Relaxed point defects in AgMg2Li2In3S8 (P-4)

Each is one defect in a periodic cell, named by the atoms that it adds and removes. Nearby atoms may have rearranged, and its site needn't be the most stable one. Unless it was free, the lattice is the bulk crystal's, which may come from another functional.

Ag in place of one In atom (Ag5In11Li8Mg8S32, charge -2), relaxed in r2SCAN:
64
Lattice="-11.5004 0 0 0 -11.5004 0 -5.7502 -5.7502 11.249" pbc="T T T"
Ag -11.44 -11.444 0.027
In -2.876 -8.627 0.013
Ag -5.8 -5.789 0.036
S -10 -10.11 1.539
S -4.273 -10.048 1.481
S -1.474 -7.206 1.479
S -7.239 -7.145 1.531
S -10.025 -4.294 1.471
S -4.251 -4.304 1.467
S -7.218 -1.458 1.468
S -1.486 -1.441 1.458
In -11.458 -8.703 2.797
In -5.791 -8.554 2.798
In -11.502 -2.864 2.835
In -5.746 -2.888 2.838
Li -8.635 -11.491 2.875
Li -2.878 -11.496 2.87
Li -8.608 -5.779 2.869
Li -2.863 -5.765 2.874
S -10.072 -12.938 4.272
S -4.312 -12.941 4.26
S -12.955 -10.08 4.26
S -7.155 -10.073 4.259
S -10.089 -7.182 4.255
S -4.293 -7.175 4.261
S -12.933 -4.311 4.258
S -7.174 -4.317 4.271
Mg -11.514 -11.488 5.619
Mg -5.732 -11.485 5.627
Mg -8.622 -8.628 5.583
Mg -2.872 -8.627 5.617
Mg -11.51 -5.769 5.622
Mg -5.732 -5.768 5.619
Mg -8.62 -2.877 5.621
Mg -14.372 -14.377 5.661
S -12.926 -12.91 6.988
S -7.182 -12.93 6.975
S -10.059 -10.065 6.988
S -4.32 -10.043 6.982
S -12.919 -7.211 6.979
S -7.188 -7.19 6.989
S -10.062 -4.323 6.972
S -4.32 -4.345 6.986
Li -11.508 -14.396 8.379
Li -5.718 -14.368 8.383
In -14.441 -11.537 8.444
In -8.61 -11.501 8.405
Li -11.503 -8.63 8.38
Li -5.736 -8.624 8.379
In -8.635 -5.753 8.405
In -14.301 -5.716 8.438
S -12.904 -15.753 9.704
S -15.854 -12.982 9.709
S -7.207 -15.781 9.778
S -10.042 -12.969 9.78
S -12.949 -10.02 9.767
S -7.195 -10.011 9.784
S -15.795 -7.228 9.765
S -10.061 -7.231 9.788
Ag -11.563 -17.184 11.206
Ag -14.383 -14.368 11.236
Ag -17.207 -11.549 11.205
In -14.375 -8.626 11.232
In -8.626 -8.621 11.243

Ag in place of one In atom (Ag5In11Li8Mg8S32, charge -1, atomic moments summing to 0.8 μB), relaxed in r2SCAN:
64
Lattice="-11.5004 0 0 0 -11.5004 0 -5.7502 -5.7502 11.249" pbc="T T T"
Ag -8.639 -8.617 0.045
In -2.873 -8.628 0.012
Ag -11.425 -11.442 0.07
Ag -5.817 -5.794 0.066
S -9.931 -10.112 1.546
S -4.303 -10.038 1.462
S -1.44 -7.215 1.46
S -7.307 -7.14 1.534
S -10.035 -4.291 1.459
S -4.261 -4.319 1.458
S -7.207 -1.46 1.452
S -1.476 -1.43 1.451
In -11.437 -8.674 2.813
In -5.81 -8.58 2.81
In -11.497 -2.864 2.841
In -5.748 -2.886 2.839
Li -8.583 -11.532 2.9
Li -2.894 -11.486 2.852
Li -2.843 -5.773 2.854
Li -8.649 -5.729 2.898
S -4.312 -12.937 4.247
S -12.931 -10.085 4.223
S -4.314 -7.17 4.221
S -12.932 -4.315 4.248
S -10.061 -12.938 4.266
S -7.168 -10.074 4.269
S -10.074 -7.179 4.267
S -7.182 -4.312 4.267
Mg -14.373 -14.377 5.643
Mg -8.622 -14.377 5.641
Mg -11.501 -11.491 5.614
Mg -5.734 -11.497 5.629
Mg -8.621 -8.627 5.616
Mg -2.871 -8.626 5.574
Mg -11.508 -5.757 5.628
Mg -5.743 -5.765 5.611
S -12.918 -12.916 6.975
S -7.173 -12.934 7
S -10.066 -10.067 6.998
S -4.314 -10.034 6.961
S -12.929 -7.218 6.962
S -7.179 -7.185 6.999
S -10.074 -4.318 7
S -4.327 -4.339 6.972
Li -11.55 -14.399 8.407
Li -5.691 -14.363 8.402
In -14.4 -11.497 8.395
In -8.627 -11.51 8.411
Li -11.502 -8.622 8.379
Li -5.74 -8.636 8.377
In -14.348 -5.758 8.397
In -8.62 -5.743 8.411
S -12.999 -15.782 9.722
S -15.766 -12.962 9.717
S -7.186 -15.778 9.798
S -10.061 -12.975 9.8
S -12.938 -10.018 9.776
S -7.195 -10.027 9.786
S -15.816 -7.233 9.777
S -10.057 -7.22 9.786
Ag -11.57 -17.185 11.172
Ag -17.185 -11.555 11.177
In -14.376 -8.625 11.232
In -8.624 -8.622 11.233

Mg in place of one S atom (Ag4In12Li8Mg9S31, charge +2), relaxed in r2SCAN:
64
Lattice="-11.5004 0 0 0 -11.5004 0 -5.7502 -5.7502 11.249" pbc="T T T"
Ag -0.067 -5.743 0.001
In -8.635 -2.9 0.017
In -2.898 -2.881 0.012
S -4.23 -10.121 1.401
S -7.255 -7.292 1.413
S -1.529 -7.212 1.431
S -7.177 -1.487 1.439
S -10.048 -4.326 1.456
S -4.249 -4.332 1.504
S -1.495 -1.453 1.503
In -11.476 -8.841 2.422
Mg -8.65 -8.591 2.838
In -5.507 -8.589 2.77
In -11.504 -2.904 2.846
Li -2.872 -11.52 2.892
Li -2.822 -5.741 2.88
Li -8.608 -5.601 2.877
In -5.723 -2.901 2.867
Li -8.363 -11.904 3.118
S -12.852 -10.071 4.113
S -7.219 -9.95 4.204
S -10.045 -7.286 4.231
S -10.087 -12.96 4.273
S -4.337 -12.901 4.26
S -4.269 -7.14 4.259
S -12.919 -4.339 4.26
S -7.184 -4.313 4.287
Mg -14.276 -8.631 5.548
Mg -11.52 -11.492 5.596
Mg -11.501 -5.767 5.623
Mg -5.751 -5.747 5.639
Mg -2.872 -2.872 5.609
Mg -5.734 -11.493 5.661
Mg -8.661 -2.903 5.67
Mg -8.664 -8.591 5.9
S -4.294 -10.008 6.931
S -12.94 -12.925 6.976
S -7.234 -12.881 6.964
S -10.147 -10.085 7.05
S -12.893 -7.214 6.998
S -10.103 -4.351 7.026
S -4.315 -4.315 6.977
S -7.129 -7.163 7.075
Li -5.773 -14.348 8.27
Li -11.585 -14.395 8.389
In -14.383 -11.478 8.352
In -8.673 -11.504 8.441
Li -5.705 -8.637 8.426
In -14.382 -5.778 8.353
In -8.626 -5.737 8.441
Li -11.524 -8.629 8.452
S -15.925 -12.914 9.689
S -13.097 -15.757 9.843
S -7.162 -15.705 9.75
S -10.135 -12.999 9.769
S -12.983 -10.045 9.799
S -7.231 -10.002 9.772
S -15.78 -7.207 9.821
S -10.059 -7.214 9.804
Ag -6.001 -5.941 11.047
In -14.723 -14.447 11.16
In -8.656 -14.355 11.181
Ag -11.462 -11.422 11.233
Ag -11.56 -5.716 11.167

Mg in place of one S atom (Ag4In12Li8Mg9S31, charge +4), loosely relaxed in r2SCAN:
64
Lattice="-11.5004 0 0 0 -11.5004 0 -5.7502 -5.7502 11.249" pbc="T T T"
Ag -5.705 -11.466 0.08
Ag -5.814 -5.98 0.089
S -1.43 -7.039 1.307
S -4.388 -4.252 1.376
S -9.992 -4.049 1.403
S -7.332 -1.441 1.382
S -4.239 -9.992 1.481
Mg -9.927 -1.466 1.458
S -1.483 -1.518 1.567
S -7.331 -7.187 1.661
Li -3.011 -5.727 2.705
Li -2.917 -11.457 2.873
In -5.658 -8.583 2.9
Li -8.741 -5.597 2.864
In -5.767 -2.869 2.861
In -11.753 -3.151 2.996
In -11.97 -8.156 3.187
Li -8.055 -11.823 3.413
S -10.154 -12.91 4.017
S -4.369 -12.87 4.225
S -7.223 -4.288 4.227
S -13.048 -9.988 4.285
S -7.128 -9.953 4.317
S -10.117 -7.088 4.277
S -4.278 -7.078 4.259
S -13.102 -4.53 4.36
Mg -11.502 -11.417 5.546
Mg -8.619 -14.347 5.6
Mg -5.776 -5.696 5.628
Mg -2.993 -2.87 5.609
Mg -5.725 -11.418 5.685
Mg -8.618 -8.551 5.658
Mg -2.964 -8.522 5.73
Mg -11.516 -5.753 5.808
S -12.911 -12.949 6.831
S -7.204 -12.884 6.95
S -10.071 -10.043 6.924
S -7.173 -7.122 7.026
S -10.064 -4.232 6.969
S -4.385 -9.946 7.079
S -12.976 -7.171 7.142
S -4.391 -4.253 7.056
In -14.352 -11.475 8.173
Li -11.438 -14.3 8.282
Li -11.381 -8.586 8.336
Li -5.752 -14.265 8.392
In -8.633 -11.445 8.367
In -8.624 -5.664 8.379
In -14.372 -5.585 8.42
Li -5.776 -8.498 8.482
S -12.715 -10.218 9.604
S -10.05 -12.952 9.748
S -15.709 -12.859 9.746
S -12.775 -15.728 9.753
S -7.165 -15.689 9.781
S -7.221 -9.959 9.764
S -10.065 -7.13 9.776
S -15.666 -7.093 10.031
In -13.801 -13.86 10.834
In -14.06 -8.815 10.936
Ag -6.201 -6.03 11.004
Ag -17.103 -11.287 11.132
In -8.648 -14.329 11.23
In -8.698 -8.61 11.186

Mg in place of one S atom (Ag4In12Li8Mg9S31, charge -2), relaxed in r2SCAN:
64
Lattice="-11.5004 0 0 0 -11.5004 0 -5.7502 -5.7502 11.249" pbc="T T T"
In -2.92 -2.978 0.035
In -2.834 -8.517 0.069
Ag -11.494 -5.75 0.075
In -8.022 -2.839 0.612
Mg -9.784 -10.983 0.812
S -7.286 -7.155 1.355
S -7.766 -11.989 1.522
S -4.283 -9.98 1.452
S -1.277 -7.362 1.534
S -4.047 -4.575 1.466
S -9.975 -4.224 1.496
S -1.537 -1.476 1.516
In -5.926 -3.159 2.539
In -11.26 -9.244 2.663
In -5.8 -8.501 2.754
Li -3.015 -11.524 2.913
Li -8.707 -5.861 2.891
Li -2.665 -5.899 2.886
In -11.495 -2.91 2.878
Li -8.463 -11.583 3.632
S -4.501 -13.07 4.111
S -10.144 -7.343 4.19
S -4.337 -7.105 4.224
S -13.102 -10.126 4.295
S -7.248 -4.466 4.331
S -12.944 -4.312 4.297
S -10.159 -12.996 4.426
S -7.074 -9.87 4.406
Mg -11.503 -5.859 5.539
Mg -2.977 -14.339 5.578
Mg -5.644 -11.476 5.583
Mg -11.614 -11.429 5.644
Mg -2.911 -8.573 5.57
Mg -8.65 -8.517 5.68
Mg -5.773 -5.78 5.693
Mg -8.591 -2.965 5.652
S -7.17 -12.883 6.911
S -10.099 -4.386 6.933
S -13.035 -12.857 6.963
S -10.08 -10.038 7
S -4.361 -9.934 6.995
S -12.955 -7.187 6.984
S -4.343 -4.313 7.015
S -7.188 -7.179 7.156
Li -11.409 -14.234 8.155
Li -5.696 -14.274 8.354
In -8.562 -11.441 8.37
In -14.347 -11.296 8.41
Li -11.49 -8.562 8.392
In -14.286 -5.654 8.428
Li -5.615 -8.51 8.545
In -8.727 -5.734 8.451
S -12.757 -15.581 9.479
S -15.824 -12.76 9.644
S -7.247 -15.687 9.725
S -9.968 -12.969 9.705
S -7.146 -9.977 9.782
S -12.894 -9.88 9.812
S -10.107 -7.199 9.917
S -15.587 -7.084 10.028
Ag -6.259 -6.165 10.789
In -14.526 -14.428 11.066
Ag -11.636 -17.057 11.181
Ag -11.477 -11.51 11.16

Mg in place of one S atom (Ag4In12Li8Mg9S31, charge -4), relaxed in r2SCAN:
64
Lattice="-11.5004 0 0 0 -11.5004 0 -5.7502 -5.7502 11.249" pbc="T T T"
In -8.546 -8.584 0.047
In -2.687 -8.772 0.073
Ag -11.421 -5.644 0.071
In -3.779 -2.034 0.748
S -0.989 -1.345 1.146
S -7.274 -1.588 1.262
S -4.278 -10.062 1.493
S -9.941 -10.043 1.472
S -7.221 -7.182 1.599
S -1.372 -7.245 1.565
S -4.385 -4.514 1.595
S -9.873 -4.525 1.721
Li -8.481 -11.545 2.723
In -11.396 -2.926 2.718
Li -2.743 -11.51 2.78
In -5.971 -3.069 2.78
In -11.358 -8.642 2.94
In -5.693 -8.623 2.913
Li -2.915 -5.82 2.893
Li -8.613 -5.887 3.157
S -4.37 -12.989 4.106
S -10.015 -12.836 4.128
S -12.964 -4.298 4.106
S -12.899 -10.051 4.302
S -7.163 -10.112 4.275
S -4.357 -7.16 4.376
S -7.242 -4.353 4.425
S -10.049 -7.269 4.578
Mg -2.895 -2.88 5.501
Mg -8.723 -14.289 5.622
Mg -5.721 -11.608 5.583
Mg -11.428 -11.524 5.608
Mg -14.365 -8.583 5.71
Mg -11.669 -5.689 5.715
Mg -8.442 -8.701 5.898
Mg -5.86 -5.799 5.939
S -10.478 -3.935 6.795
S -12.9 -12.974 6.889
S -4.167 -10.282 6.911
S -4.332 -4.181 6.906
S -7.184 -12.919 7.055
S -10.028 -10.15 7.063
S -13.116 -7.074 7.133
S -6.667 -7.73 7.298
In -8.328 -5.153 7.66
In -14.204 -11.582 8.419
Li -11.438 -8.487 8.352
Li -5.757 -14.473 8.452
Li -11.503 -14.215 8.464
In -8.527 -11.435 8.57
Li -5.472 -9.309 8.589
In -14.736 -5.652 8.727
S -9.755 -6.893 9.179
S -12.817 -10.08 9.718
Mg -7.424 -7.367 9.732
S -12.864 -15.622 9.807
S -15.754 -12.955 9.81
S -9.874 -13.058 9.877
S -6.985 -15.971 10.015
S -7.292 -9.937 10.04
Ag -16.344 -6.217 10.84
In -14.823 -8.706 10.934
Ag -11.447 -5.886 10.961
Ag -11.494 -11.588 11.201

Mg in place of one S atom (Ag4In12Li8Mg9S31, charge +1, atomic moments summing to 0.7 μB), relaxed in r2SCAN:
64
Lattice="-11.5004 0 0 0 -11.5004 0 -5.7502 -5.7502 11.249" pbc="T T T"
Ag -0.043 -5.862 0.032
In -8.632 -2.892 0.003
In -2.875 -2.875 0.014
S -4.255 -10.081 1.415
S -7.251 -7.249 1.436
S -10.051 -4.31 1.446
S -7.181 -1.478 1.437
S -1.504 -7.273 1.521
S -4.245 -4.323 1.494
S -1.479 -1.42 1.493
In -11.571 -9.079 2.558
Mg -8.773 -8.62 2.695
In -5.563 -8.527 2.758
In -11.501 -2.886 2.843
Li -2.933 -11.535 2.882
Li -2.815 -5.753 2.88
Li -8.603 -5.627 2.869
In -5.73 -2.902 2.859
Li -8.435 -11.828 3.045
S -7.259 -9.932 4.156
S -10.019 -7.259 4.233
S -10.098 -12.932 4.277
S -4.361 -12.909 4.271
S -13.049 -10.159 4.272
S -4.284 -7.127 4.277
S -12.917 -4.319 4.264
S -7.191 -4.308 4.276
Mg -8.648 -14.378 5.648
Mg -2.874 -14.36 5.622
Mg -11.544 -11.484 5.634
Mg -5.77 -11.454 5.626
Mg -2.871 -8.634 5.616
Mg -11.472 -5.777 5.586
Mg -5.762 -5.737 5.644
Mg -8.65 -8.559 5.836
S -12.943 -12.927 6.998
S -7.224 -12.871 6.956
S -10.109 -10.069 7.037
S -4.369 -10.013 6.996
S -12.874 -7.236 6.954
S -10.069 -4.346 6.992
S -4.31 -4.319 6.978
S -7.123 -7.165 7.088
Li -11.492 -14.35 8.334
Li -5.75 -14.321 8.286
In -14.315 -5.773 8.314
In -14.414 -11.5 8.375
In -8.637 -11.477 8.443
Li -11.504 -8.62 8.435
In -8.617 -5.721 8.443
Li -5.715 -8.611 8.48
S -12.916 -15.767 9.652
S -15.866 -12.966 9.708
S -7.166 -15.685 9.759
S -10.095 -12.967 9.776
S -12.984 -10.026 9.771
S -7.186 -10.031 9.829
S -15.748 -7.152 9.822
S -10.038 -7.211 9.81
In -14.676 -14.699 11.085
Ag -5.92 -5.845 11.104
Ag -11.568 -17.198 11.178
In -8.638 -14.324 11.222
Ag -11.499 -11.435 11.234

Mg in place of one S atom (Ag4In12Li8Mg9S31, charge +3, atomic moments summing to 0.7 μB), loosely relaxed in r2SCAN:
64
Lattice="-11.5004 0 0 0 -11.5004 0 -5.7502 -5.7502 11.249" pbc="T T T"
Ag -5.885 -5.901 0.05
Ag -5.74 -11.476 0.082
S -1.437 -7.02 1.313
S -4.406 -4.229 1.37
Mg -9.923 -1.608 1.434
S -7.337 -1.433 1.391
S -4.24 -9.995 1.476
S -10.037 -4.092 1.472
S -1.461 -1.527 1.587
S -7.317 -7.169 1.66
Li -3.041 -5.712 2.711
In -5.801 -2.829 2.846
Li -2.913 -11.476 2.863
In -5.655 -8.583 2.893
Li -8.752 -5.585 2.889
In -11.798 -3.264 3.062
In -11.986 -8.133 3.204
Li -8.109 -11.748 3.338
S -10.141 -12.907 4.003
S -4.381 -12.867 4.24
S -7.208 -4.284 4.242
S -13.057 -9.977 4.293
S -7.128 -9.936 4.316
S -10.143 -7.063 4.316
S -4.284 -7.082 4.261
S -13.246 -4.583 4.454
Mg -11.478 -11.433 5.501
Mg -3.055 -14.383 5.648
Mg -8.633 -14.316 5.562
Mg -8.607 -8.527 5.649
Mg -5.769 -5.69 5.642
Mg -5.746 -11.418 5.685
Mg -2.969 -8.511 5.748
Mg -11.57 -5.725 5.839
S -12.898 -12.981 6.773
S -10.043 -10.048 6.875
S -7.215 -12.883 6.964
S -7.157 -7.127 7.038
S -10.047 -4.229 6.957
S -4.386 -9.956 7.069
S -4.435 -4.258 7.118
S -12.999 -7.162 7.174
In -14.283 -11.456 8.118
Li -11.424 -14.291 8.263
Li -11.307 -8.522 8.271
Li -5.757 -14.227 8.419
In -8.651 -11.437 8.372
In -8.597 -5.642 8.381
Li -5.738 -8.494 8.532
In -14.42 -5.612 8.488
S -12.53 -10.251 9.377
S -12.774 -15.713 9.739
S -15.665 -12.806 9.714
S -7.151 -15.674 9.795
S -10.053 -12.952 9.764
S -7.239 -9.955 9.766
S -10.038 -7.102 9.779
S -15.638 -7.158 10.059
In -13.767 -13.817 10.808
In -13.983 -9.059 10.952
Ag -6.158 -6.037 10.995
Ag -17.096 -11.276 11.118
In -8.643 -14.325 11.235
In -8.678 -8.578 11.215

Mg in place of one S atom (Ag4In12Li8Mg9S31, charge -1, atomic moments summing to 0.6 μB), loosely relaxed in r2SCAN:
64
Lattice="-11.5004 0 0 0 -11.5004 0 -5.7502 -5.7502 11.249" pbc="T T T"
In -2.877 -8.507 0.038
Ag -11.482 -5.71 0.045
In -2.909 -2.985 0.046
In -8 -2.837 0.645
Mg -9.849 -11.072 0.737
S -7.783 -11.929 1.439
S -7.234 -7.153 1.418
S -4.268 -9.991 1.453
S -1.339 -7.286 1.487
S -4.074 -4.55 1.49
S -9.958 -4.229 1.484
S -1.514 -1.481 1.517
In -11.283 -9.065 2.541
In -5.914 -3.12 2.582
In -5.749 -8.545 2.814
Li -2.976 -11.523 2.906
Li -2.7 -5.878 2.918
Li -8.692 -5.818 2.912
In -11.477 -2.926 2.875
Li -8.409 -11.608 3.592
S -4.486 -13.039 4.111
S -12.989 -10.101 4.207
S -10.132 -7.339 4.151
S -4.31 -7.136 4.264
S -7.245 -4.443 4.345
S -12.939 -4.311 4.29
S -10.134 -12.981 4.39
S -7.075 -9.896 4.421
Mg -11.511 -5.867 5.526
Mg -2.97 -14.334 5.562
Mg -5.649 -11.494 5.614
Mg -11.586 -11.435 5.634
Mg -2.854 -8.622 5.57
Mg -8.657 -8.529 5.673
Mg -5.77 -5.78 5.688
Mg -8.612 -2.96 5.677
S -7.175 -12.894 6.941
S -10.146 -4.388 6.949
S -13.03 -12.857 6.955
S -10.09 -10.032 7.001
S -4.313 -9.984 7.009
S -12.945 -7.192 6.995
S -4.343 -4.299 6.999
S -7.196 -7.179 7.132
Li -11.48 -14.255 8.206
Li -5.706 -14.291 8.352
In -8.589 -11.446 8.373
Li -11.501 -8.584 8.413
In -14.332 -5.68 8.396
In -8.737 -5.743 8.426
In -14.345 -11.357 8.455
Li -5.633 -8.527 8.509
S -12.855 -15.607 9.574
S -7.278 -15.666 9.703
S -10.024 -12.961 9.702
S -15.802 -12.856 9.73
S -7.159 -9.982 9.771
S -12.928 -9.885 9.834
S -10.094 -7.222 9.905
S -15.644 -7.071 10.004
Ag -6.341 -6.159 10.752
Ag -11.556 -17.1 11.17
In -14.4 -14.353 11.183
Ag -11.472 -11.461 11.17

Mg in place of one Ag atom (Ag3In12Li8Mg9S32, charge +1), loosely relaxed in r2SCAN:
64
Lattice="-11.5004 0 0 0 -11.5004 0 -5.7502 -5.7502 11.249" pbc="T T T"
Mg -11.501 -11.497 0.005
Ag -5.75 -11.493 0.003
In -2.891 -8.608 0.024
In -8.613 -2.888 0.027
S -10.084 -10.082 1.408
S -1.417 -1.417 1.405
S -4.258 -10.064 1.472
S -7.236 -7.211 1.462
S -1.473 -7.186 1.463
S -10.025 -4.313 1.469
S -4.261 -4.291 1.464
S -7.237 -1.433 1.467
In -5.747 -8.634 2.846
In -5.751 -2.867 2.844
Li -8.628 -11.505 2.863
Li -2.865 -11.518 2.856
In -11.531 -8.615 2.867
Li -8.623 -5.763 2.864
Li -2.871 -5.744 2.862
In -11.474 -2.888 2.868
S -4.307 -12.919 4.24
S -7.193 -10.082 4.24
S -10.07 -7.19 4.249
S -4.311 -7.173 4.236
S -7.188 -4.326 4.236
S -10.061 -12.914 4.251
S -12.94 -10.088 4.252
S -12.934 -4.312 4.251
Mg -2.878 -14.362 5.626
Mg -11.5 -11.501 5.64
Mg -5.749 -11.5 5.62
Mg -8.62 -8.639 5.624
Mg -2.889 -8.629 5.616
Mg -11.501 -5.75 5.628
Mg -5.75 -5.751 5.602
Mg -8.609 -2.872 5.617
S -12.924 -12.939 7.007
S -7.167 -12.943 7.003
S -10.077 -10.06 7.005
S -4.334 -10.054 7.003
S -12.944 -7.184 7
S -7.161 -7.192 6.992
S -10.057 -4.314 6.997
S -4.342 -4.306 6.991
Li -11.492 -14.381 8.388
Li -5.747 -14.376 8.393
In -14.383 -11.497 8.394
In -8.618 -11.5 8.393
Li -11.507 -8.623 8.388
Li -5.746 -8.622 8.391
In -8.63 -5.776 8.376
In -14.373 -5.72 8.375
S -12.945 -15.777 9.78
S -7.164 -15.833 9.844
S -15.814 -12.983 9.774
S -10.04 -12.988 9.78
S -12.964 -10.007 9.781
S -7.19 -10.012 9.775
S -15.839 -7.163 9.842
S -10.061 -7.219 9.779
In -14.361 -14.357 11.219
Ag -11.502 -11.498 11.235
Ag -5.751 -11.497 11.228
In -8.645 -8.641 11.217

In in place of one S atom (Ag4In13Li8Mg8S31, charge +1), loosely relaxed in r2SCAN:
64
Lattice="-11.5004 0 0 0 -11.5004 0 -5.7502 -5.7502 11.249" pbc="T T T"
Ag -5.738 -11.478 0.002
In -2.906 -8.555 0.042
In -8.591 -2.895 0.025
In -2.905 -2.914 0.004
In -10.346 -10.046 1.045
S -7.233 -7.242 1.398
S -10.034 -4.297 1.448
S -4.258 -10.043 1.48
S -1.517 -7.162 1.524
S -4.282 -4.321 1.476
S -1.538 -1.462 1.536
S -7.198 -1.431 1.46
In -5.732 -8.583 2.826
Li -8.683 -5.841 2.812
Li -2.953 -11.493 2.926
Li -2.878 -5.714 2.905
In -11.485 -2.9 2.862
In -5.739 -2.896 2.856
In -11.78 -8.755 3.038
Li -8.273 -11.814 3.218
S -10.139 -7.262 4.223
S -7.223 -4.342 4.199
S -10.095 -12.887 4.256
S -4.357 -12.925 4.279
S -7.178 -10.016 4.259
S -4.34 -7.13 4.258
S -12.928 -4.3 4.281
S -13.169 -10.151 4.475
Mg -14.376 -14.343 5.638
Mg -8.644 -8.594 5.642
Mg -11.487 -5.773 5.6
Mg -5.778 -5.714 5.62
Mg -8.597 -2.866 5.595
Mg -11.526 -11.475 5.686
Mg -5.742 -11.451 5.656
Mg -3.004 -8.57 5.721
S -10.016 -4.324 6.927
S -12.935 -12.922 7.022
S -7.175 -12.918 6.978
S -10.062 -10.046 7.017
S -12.913 -7.205 6.971
S -7.163 -7.167 7.018
S -4.328 -4.294 6.998
S -4.408 -10.014 7.092
Li -11.34 -14.283 8.234
In -14.283 -5.686 8.321
Li -5.69 -14.299 8.371
In -8.583 -11.461 8.404
In -14.365 -11.436 8.391
Li -11.473 -8.589 8.392
In -8.614 -5.717 8.392
Li -5.757 -8.564 8.461
S -12.629 -15.804 9.513
S -7.17 -15.695 9.807
S -15.714 -12.96 9.765
S -10.027 -12.945 9.762
S -12.918 -9.979 9.78
S -7.157 -10.016 9.83
S -10.01 -7.206 9.791
S -15.691 -7.131 9.813
In -14.073 -14.465 10.949
Ag -6.123 -6.147 10.926
Ag -17.244 -11.593 11.239
Ag -11.51 -11.503 11.238

In in place of one S atom (Ag4In13Li8Mg8S31, charge +3), loosely relaxed in r2SCAN:
64
Lattice="-11.5004 0 0 0 -11.5004 0 -5.7502 -5.7502 11.249" pbc="T T T"
In -8.6 -2.99 0.011
In -2.942 -2.897 0.002
Ag -5.685 -11.544 0.09
In -9.205 -10.845 0.65
S -1.451 -7.162 1.371
S -4.399 -4.335 1.389
S -4.25 -10.052 1.492
S -10.033 -4.325 1.479
S -7.277 -1.458 1.47
S -1.541 -1.497 1.528
S -7.303 -7.218 1.653
Li -2.919 -5.697 2.769
Li -2.916 -11.518 2.872
In -5.68 -8.647 2.907
Li -8.692 -5.681 2.925
In -11.518 -2.922 2.871
In -5.731 -2.911 2.892
In -11.884 -8.337 3.164
Li -8.304 -11.911 3.35
S -4.285 -7.118 4.227
S -12.967 -4.37 4.24
S -10.13 -12.973 4.314
S -4.349 -12.899 4.255
S -13.022 -10.103 4.312
S -7.201 -10.05 4.259
S -10.08 -7.197 4.263
S -7.222 -4.301 4.265
Mg -5.772 -5.738 5.606
Mg -2.882 -2.862 5.582
Mg -8.634 -14.387 5.689
Mg -11.506 -11.506 5.681
Mg -5.782 -11.48 5.654
Mg -8.632 -8.645 5.684
Mg -2.952 -8.57 5.66
Mg -11.497 -5.715 5.651
S -12.97 -12.937 7.022
S -7.196 -12.914 7.027
S -10.11 -10.052 7.025
S -4.446 -9.933 6.992
S -12.907 -7.2 6.995
S -7.17 -7.174 7.001
S -10.074 -4.328 7.021
S -4.35 -4.272 6.972
In -14.442 -11.362 8.233
Li -11.437 -14.391 8.332
In -14.365 -5.7 8.251
Li -5.73 -14.343 8.369
In -8.657 -11.483 8.415
Li -11.479 -8.605 8.417
In -8.616 -5.756 8.403
Li -5.805 -8.542 8.472
S -15.77 -12.873 9.716
S -12.948 -10.055 9.743
S -7.177 -15.728 9.767
S -10.094 -12.994 9.795
S -7.233 -9.996 9.79
S -10.063 -7.201 9.792
S -12.94 -15.823 9.857
S -15.681 -7.119 9.865
In -13.728 -13.661 10.715
Ag -6.094 -6 11.064
In -8.655 -14.394 11.237
Ag -11.673 -11.646 11.241
Ag -5.721 -11.414 11.164

In in place of one S atom (Ag4In13Li8Mg8S31, charge -1), loosely relaxed in r2SCAN:
64
Lattice="-11.5004 0 0 0 -11.5004 0 -5.7502 -5.7502 11.249" pbc="T T T"
In -2.87 -8.528 0.05
Ag -0.022 -5.813 -0.001
In -2.917 -2.937 0.025
In -8.609 -2.812 0.03
S -7.274 -7.177 1.397
S -10.04 -4.243 1.448
In -9.937 -10.84 1.452
S -4.289 -10.013 1.45
S -1.551 -7.097 1.52
S -4.246 -4.418 1.467
S -7.101 -1.48 1.481
S -1.574 -1.472 1.537
In -11.448 -8.762 2.686
In -5.802 -8.555 2.77
Li -8.638 -5.772 2.838
In -5.661 -2.952 2.842
Li -2.912 -11.402 2.929
In -11.476 -2.843 2.883
Li -2.864 -5.737 2.962
Li -8.28 -12.013 3.29
S -7.22 -10.05 4.208
S -10.077 -7.147 4.22
S -4.385 -7.141 4.249
S -7.193 -4.314 4.245
S -4.325 -12.912 4.257
S -13.045 -10.025 4.328
S -12.928 -4.273 4.3
S -10.098 -13.005 4.447
Mg -11.552 -11.391 5.621
Mg -5.735 -11.436 5.605
Mg -8.657 -8.558 5.579
Mg -2.922 -8.563 5.616
Mg -11.468 -5.762 5.596
Mg -5.775 -5.725 5.642
Mg -14.363 -14.307 5.656
Mg -8.587 -2.938 5.718
S -7.155 -12.891 6.971
S -12.93 -12.846 6.998
S -10.061 -10.004 6.996
S -4.371 -9.987 6.984
S -12.924 -7.161 6.965
S -7.188 -7.167 7.022
S -10.046 -4.355 7.028
S -4.334 -4.275 6.98
Li -11.421 -14.277 8.273
Li -5.708 -14.305 8.396
In -14.39 -11.405 8.387
In -8.595 -11.44 8.376
Li -11.494 -8.564 8.378
Li -5.755 -8.597 8.367
In -14.273 -5.637 8.352
In -8.622 -5.75 8.466
S -12.811 -15.649 9.589
S -15.797 -12.876 9.707
S -10.007 -12.946 9.725
S -15.711 -7.213 9.677
S -7.174 -15.728 9.828
S -7.175 -9.973 9.785
S -12.94 -9.938 9.777
S -10.059 -7.219 9.845
Ag -6.085 -6.211 10.907
Ag -11.586 -17.125 11.177
In -14.52 -14.51 11.206
Ag -11.548 -11.543 11.166
